Relaxed surfaces of Ti5Si4 (Pnma)

Miller indices refer to the conventional cell with roughly a = 6.5 Å, b = 12.5 Å, c = 6.6 Å. A slab's termination, or an adsorbate's site, needn't be the most stable one. Unless it was free, the lattice is the bulk crystal's, which may come from another functional.

A (010) slab with H added as an adsorbate (HSi16Ti20), relaxed in RPBE with the first 24 atoms held:
37
Lattice="6.5564 0 0 0 6.6886 0 0 0 26.4929" pbc="T T F"
Si 1.18 0.022 6.146
Si 4.458 3.323 6.146
Ti 5.584 1.132 7.036
Ti 2.306 2.212 7.036
Ti 6.55 4.579 7.045
Ti 3.271 5.454 7.045
Si 3.581 0.8 8.725
Si 0.302 2.545 8.725
Si 1.969 4.24 8.848
Si 5.247 5.793 8.848
Ti 1.117 0.006 8.853
Ti 4.395 3.339 8.853
Ti 5.54 1.189 10.383
Ti 2.262 2.155 10.383
Ti 0.018 4.517 10.749
Ti 3.297 5.516 10.749
Si 1.152 0.21 11.518
Si 4.43 3.134 11.518
Si 2.127 3.555 12.475
Si 5.405 6.478 12.475
Ti 3.26 1.173 13.244
Ti 6.538 2.172 13.244
Ti 4.295 4.534 13.61
Ti 1.016 5.499 13.61
Ti 5.45 0.002 15.143
Si 1.31 0.91 15.066
Ti 2.163 3.351 15.143
Si 4.595 2.45 15.177
Si 6.267 4.147 15.296
Si 2.977 5.904 15.265
Ti 3.19 1.243 16.974
Ti 0.08 2.047 16.966
Ti 4.258 4.475 16.952
Ti 0.973 5.667 16.985
H 1.456 0.715 17.751
Si 2.087 3.472 17.825
Si 5.282 6.675 17.825

A (010) slab with OH added as an adsorbate (HOSi16Ti20), relaxed in RPBE with the first 24 atoms held:
38
Lattice="6.5564 0 0 0 6.6886 0 0 0 26.4929" pbc="T T F"
Si 1.18 0.022 6.146
Si 4.458 3.323 6.146
Ti 5.584 1.132 7.036
Ti 2.306 2.212 7.036
Ti 6.55 4.579 7.045
Ti 3.271 5.454 7.045
Si 3.581 0.8 8.725
Si 0.302 2.545 8.725
Si 1.969 4.24 8.848
Si 5.247 5.793 8.848
Ti 1.117 0.006 8.853
Ti 4.395 3.339 8.853
Ti 5.54 1.189 10.383
Ti 2.262 2.155 10.383
Ti 0.018 4.517 10.749
Ti 3.297 5.516 10.749
Si 1.152 0.21 11.518
Si 4.43 3.134 11.518
Si 2.127 3.555 12.475
Si 5.405 6.478 12.475
Ti 3.26 1.173 13.244
Ti 6.538 2.172 13.244
Ti 4.295 4.534 13.61
Ti 1.016 5.499 13.61
Si 4.587 2.432 15.062
Si 1.316 0.898 15.161
Ti 2.175 3.342 15.154
Ti 5.44 6.684 15.154
Si 6.253 4.127 15.264
Si 2.992 5.89 15.281
Ti 1.005 5.609 16.939
Ti 3.34 1.288 16.967
Ti 6.454 2.071 16.992
Ti 4.235 4.335 17.009
Si 1.925 3.38 17.818
Si 5.353 6.481 17.828
O 4.94 2.816 18.19
H 4.887 2.766 19.156

A (010) slab with OH added as an adsorbate (HOSi16Ti20), relaxed in RPBE with the first 24 atoms held:
38
Lattice="6.5564 0 0 0 6.6886 0 0 0 26.4929" pbc="T T F"
Si 1.18 0.022 6.146
Si 4.458 3.323 6.146
Ti 5.584 1.132 7.036
Ti 2.306 2.212 7.036
Ti 6.55 4.579 7.045
Ti 3.271 5.454 7.045
Si 3.581 0.8 8.725
Si 0.302 2.545 8.725
Si 1.969 4.24 8.848
Si 5.247 5.793 8.848
Ti 1.117 0.006 8.853
Ti 4.395 3.339 8.853
Ti 5.54 1.189 10.383
Ti 2.262 2.155 10.383
Ti 0.018 4.517 10.749
Ti 3.297 5.516 10.749
Si 1.152 0.21 11.518
Si 4.43 3.134 11.518
Si 2.127 3.555 12.475
Si 5.405 6.478 12.475
Ti 3.26 1.173 13.244
Ti 6.538 2.172 13.244
Ti 4.295 4.534 13.61
Ti 1.016 5.499 13.61
Si 4.586 2.435 15.099
Ti 2.17 3.342 15.145
Ti 5.436 6.683 15.146
Si 1.301 0.901 15.157
Si 6.26 4.137 15.252
Si 2.99 5.873 15.283
Ti 3.256 1.215 16.923
Ti 1.003 5.614 16.934
Ti 6.479 2.152 17.029
Ti 4.317 4.369 17.056
Si 2.061 3.378 17.807
Si 5.351 6.617 17.82
O 5.299 3.167 18.341
H 4.853 2.73 19.083

A (010) slab with CO added as an adsorbate (COSi16Ti20), relaxed in RPBE with the first 18 atoms held:
38
Lattice="6.5564 0 0 0 6.6886 0 0 0 26.4929" pbc="T T F"
Si 1.18 0.022 6.146
Si 4.458 3.323 6.146
Ti 5.584 1.132 7.036
Ti 2.306 2.212 7.036
Ti 6.55 4.579 7.045
Ti 3.271 5.454 7.045
Si 3.581 0.8 8.725
Si 0.302 2.545 8.725
Si 1.969 4.24 8.848
Si 5.247 5.793 8.848
Ti 1.117 0.006 8.853
Ti 4.395 3.339 8.853
Ti 5.54 1.189 10.383
Ti 2.262 2.155 10.383
Ti 0.018 4.517 10.749
Ti 3.297 5.516 10.749
Si 1.152 0.21 11.518
Si 4.43 3.134 11.518
Si 2.134 3.562 12.48
Si 5.405 6.483 12.471
Ti 3.23 1.155 13.245
Ti 0.005 2.173 13.228
Ti 4.307 4.54 13.599
Ti 1.038 5.518 13.62
Si 4.614 2.447 15.069
Ti 5.43 6.683 15.144
Si 1.283 0.91 15.195
Ti 2.171 3.349 15.167
Si 6.278 4.142 15.244
Si 2.981 5.885 15.248
Ti 3.324 1.226 16.905
Ti 1.022 5.553 16.944
Ti 4.325 4.46 16.958
Ti 6.471 2.208 17.077
Si 5.44 6.663 17.812
Si 2.186 3.383 17.94
C 4.065 2.647 18.159
O 5.174 3.242 18.541

A (010) slab with CO added as an adsorbate (COSi16Ti20), relaxed in RPBE with the first 18 atoms held:
38
Lattice="6.5564 0 0 0 6.6886 0 0 0 26.4929" pbc="T T F"
Si 1.18 0.022 6.146
Si 4.458 3.323 6.146
Ti 5.584 1.132 7.036
Ti 2.306 2.212 7.036
Ti 6.55 4.579 7.045
Ti 3.271 5.454 7.045
Si 3.581 0.8 8.725
Si 0.302 2.545 8.725
Si 1.969 4.24 8.848
Si 5.247 5.793 8.848
Ti 1.117 0.006 8.853
Ti 4.395 3.339 8.853
Ti 5.54 1.189 10.383
Ti 2.262 2.155 10.383
Ti 0.018 4.517 10.749
Ti 3.297 5.516 10.749
Si 1.152 0.21 11.518
Si 4.43 3.134 11.518
Si 2.135 3.549 12.48
Si 5.41 6.473 12.466
Ti 3.275 1.167 13.22
Ti 6.516 2.196 13.233
Ti 4.32 4.523 13.621
Ti 1.022 5.483 13.607
Ti 5.452 0.006 15.143
Si 1.326 0.889 15.058
Si 4.588 2.453 15.127
Ti 2.153 3.358 15.163
Si 6.27 4.185 15.312
Si 2.988 5.88 15.25
Ti 3.265 1.179 16.949
Ti 0.016 2.084 16.895
Ti 4.251 4.423 16.943
Ti 1.083 5.691 17.087
Si 5.377 6.602 17.804
Si 2.122 3.306 17.932
C 1.424 1.365 18.155
O 2.089 0.31 18.565
